Relaxed point defects in In3AlP4 (P-43m)

Each is one defect in a periodic cell, named by the atoms that it adds and removes. Nearby atoms may have rearranged, and its site needn't be the most stable one. Unless it was free, the lattice is the bulk crystal's, which may come from another functional.

One interstitial F atom (Al6FIn18P24, charge -1), loosely relaxed in r2SCAN:
49
Lattice="-5.7942 -5.7942 5.7942 -5.7942 5.7942 5.7942 -5.7942 0 -11.5883" pbc="T T T"
P -10.203 -1.385 -7.174
P -7.166 1.366 -7.204
In -8.651 -2.935 -5.797
Al -11.586 -0.007 -5.794
Al -5.807 -0.004 -5.786
In -8.696 2.836 -5.815
P -10.236 -4.397 -4.405
P -7.194 -1.351 -4.397
P -10.201 1.357 -4.413
P -4.39 1.368 -4.426
In -11.558 -2.855 -2.857
In -2.898 -0.022 -2.909
In -5.776 2.837 -2.892
In -11.564 2.921 -2.943
In -8.735 -0.038 -2.842
P -12.999 1.416 -1.523
P -15.986 -1.377 -1.375
P -4.421 -1.378 -1.386
P -7.167 1.361 -1.374
P -10.21 4.416 -1.383
P -10.316 -1.283 -1.275
In -8.734 -2.856 -0.033
Al -5.788 -0.006 0.014
In -8.653 2.92 -0.026
Al -11.838 0.252 0.251
F -12.912 1.322 1.321
P -13.002 -1.521 1.413
P -7.163 -1.405 1.381
P -10.067 1.418 1.418
P -4.403 1.382 1.389
P -7.149 4.413 1.383
In -5.775 -2.901 2.892
In -14.455 -0.004 2.857
In -8.644 -0.021 2.91
In -2.891 -0.021 2.891
In -11.591 2.861 2.857
In -5.779 2.899 2.905
P -7.18 -4.413 4.383
P -10.211 -1.385 4.402
P -12.985 1.396 4.434
P -7.162 1.386 4.421
Al -5.799 -5.768 5.79
In -8.693 -2.909 5.777
Al -11.598 0.019 5.787
In -8.697 2.903 5.775
P -7.176 4.419 7.144
P -7.173 -1.408 7.156
P -10.203 1.382 7.157
In -8.696 -0.022 8.641

One interstitial F atom (Al6FIn18P24, charge +1), loosely relaxed in r2SCAN:
49
Lattice="-5.7942 -5.7942 5.7942 -5.7942 5.7942 5.7942 -5.7942 0 -11.5883" pbc="T T T"
P -10.204 -1.381 -7.174
P -7.178 1.388 -7.198
In -8.531 -2.743 -5.865
Al -11.584 0.001 -5.785
Al -5.753 0.052 -5.815
In -8.7 2.883 -5.788
F -10.87 -5.02 -4.923
P -12.964 -1.39 -4.409
P -7.096 -1.304 -4.386
P -10.193 1.371 -4.41
P -4.403 1.426 -4.437
P -9.771 -3.969 -3.98
In -2.948 -0.01 -2.952
In -5.759 -2.872 -2.882
In -14.479 0 -2.89
In -8.663 0.037 -2.889
In -11.573 2.886 -2.923
In -11.627 -2.721 -2.728
P -4.404 -1.37 -1.372
P -12.954 1.384 -1.381
P -7.159 1.408 -1.378
P -10.207 4.421 -1.403
P -10.15 -1.284 -1.294
In -8.652 -2.865 0.034
Al -5.794 0.004 -0.004
In -8.698 2.894 -0.008
Al -11.574 0.055 0.06
P -12.972 -1.377 1.378
P -7.149 -1.365 1.408
P -10.188 1.411 1.419
P -4.413 1.375 1.367
P -7.194 4.403 1.377
In -11.573 -2.886 2.899
In -5.782 -2.908 2.898
In -8.684 -0.008 2.91
In -2.915 0.006 2.874
In -5.826 2.849 2.854
In -14.317 -0.044 3.052
P -7.239 -4.416 4.345
P -10.194 -1.384 4.422
P -7.177 1.369 4.419
P -4.416 4.346 4.354
P -12.884 1.43 4.492
Al -6.07 5.518 5.537
In -8.697 -2.912 5.8
Al -11.561 -0.023 5.836
In -8.752 2.831 5.776
P -10.21 1.355 7.212
P -7.26 4.325 7.175

One interstitial F atom (Al6FIn18P24, atomic moments summing to 0.5 μB), loosely relaxed in r2SCAN:
49
Lattice="-5.7942 -5.7942 5.7942 -5.7942 5.7942 5.7942 -5.7942 0 -11.5883" pbc="T T T"
P -7.174 1.39 -7.223
In -8.561 -2.757 -5.822
Al -11.587 -0.008 -5.79
Al -5.733 0.084 -5.833
In -8.703 2.878 -5.808
F -10.918 -5.022 -5.001
P -12.96 -1.402 -4.414
P -7.062 -1.253 -4.421
P -10.201 1.369 -4.415
P -9.451 -3.676 -3.683
In -2.968 -0.028 -2.975
In -5.818 -2.867 -2.878
In -14.468 -0.03 -2.867
In -8.679 0.002 -2.896
In -11.599 2.879 -2.926
In -11.588 -2.765 -2.78
P -4.421 -1.377 -1.38
P -12.972 1.389 -1.362
P -7.172 1.395 -1.385
P -10.216 4.418 -1.417
P -10.194 -1.257 -1.272
In -8.647 -2.852 -0.008
Al -5.792 0.008 -0.007
In -8.715 2.888 -0.021
Al -11.587 0.076 0.083
P -10.184 -4.346 1.343
P -12.987 -1.378 1.377
P -7.147 -1.364 1.4
P -10.202 1.428 1.44
P -4.402 1.366 1.363
P -7.197 4.379 1.372
In -5.828 2.829 2.85
In -11.59 -2.891 2.891
In -5.796 -2.923 2.897
In -8.7 -0.021 2.903
In -2.906 -0.023 2.87
In -14.36 -0.028 3.017
P -7.266 -4.444 4.31
P -4.435 4.321 4.34
P -10.2 -1.401 4.426
P -4.416 -1.396 4.414
P -7.189 1.352 4.411
P -12.865 1.385 4.521
Al -6.04 5.56 5.574
In -8.679 -2.929 5.783
In -8.767 2.817 5.763
Al -11.544 -0.034 5.86
P -10.193 1.338 7.23
P -7.28 4.299 7.154
